Relaxed structures: Fm-3m Co2MnSi(110) on Fm-3m Co2FeAl(110)

1 cell of Co2MnSi(110) on 1 of Co2FeAl(110), with [1-10] along [1-10]; the film is strained by +1.3% and +1.3% in the plane and −1.4% along its normal. The learned potential PET-MAD placed the film on the substrate, for up to three pairs of terminations. DFT then relaxed up to 6 Å on each side of the interface, with the rest of the substrate held and the rest of the film rigid, and the same atoms of each slab alone.

The strained slab of Fm-3m Co2MnSi(110) alone (12 Co, 6 Mn and 6 Si atoms), relaxed in r2SCAN+rVV10:
24
Lattice="3.9907 0 0 0 5.6437 0 0 0 23.04" pbc="T T F"
Mn 3.53 1.374 6.56
Co 1.535 2.864 6.643
Co 1.535 5.528 6.643
Si 3.53 4.196 6.715
Si 1.535 1.374 8.533
Co 3.53 2.773 8.596
Mn 1.535 4.196 8.601
Co 3.53 5.619 8.596
Mn 3.53 1.374 10.544
Co 1.535 2.771 10.537
Si 3.53 4.196 10.533
Co 1.535 5.62 10.537
Si 1.535 1.374 12.491
Co 3.53 2.785 12.491
Mn 1.535 4.196 12.491
Co 3.53 5.607 12.491
Mn 3.53 1.374 14.434
Co 1.535 2.785 14.434
Si 3.53 4.196 14.434
Co 1.535 5.607 14.434
Si 1.535 1.374 16.377
Co 3.53 2.785 16.377
Mn 1.535 4.196 16.377
Co 3.53 5.607 16.377
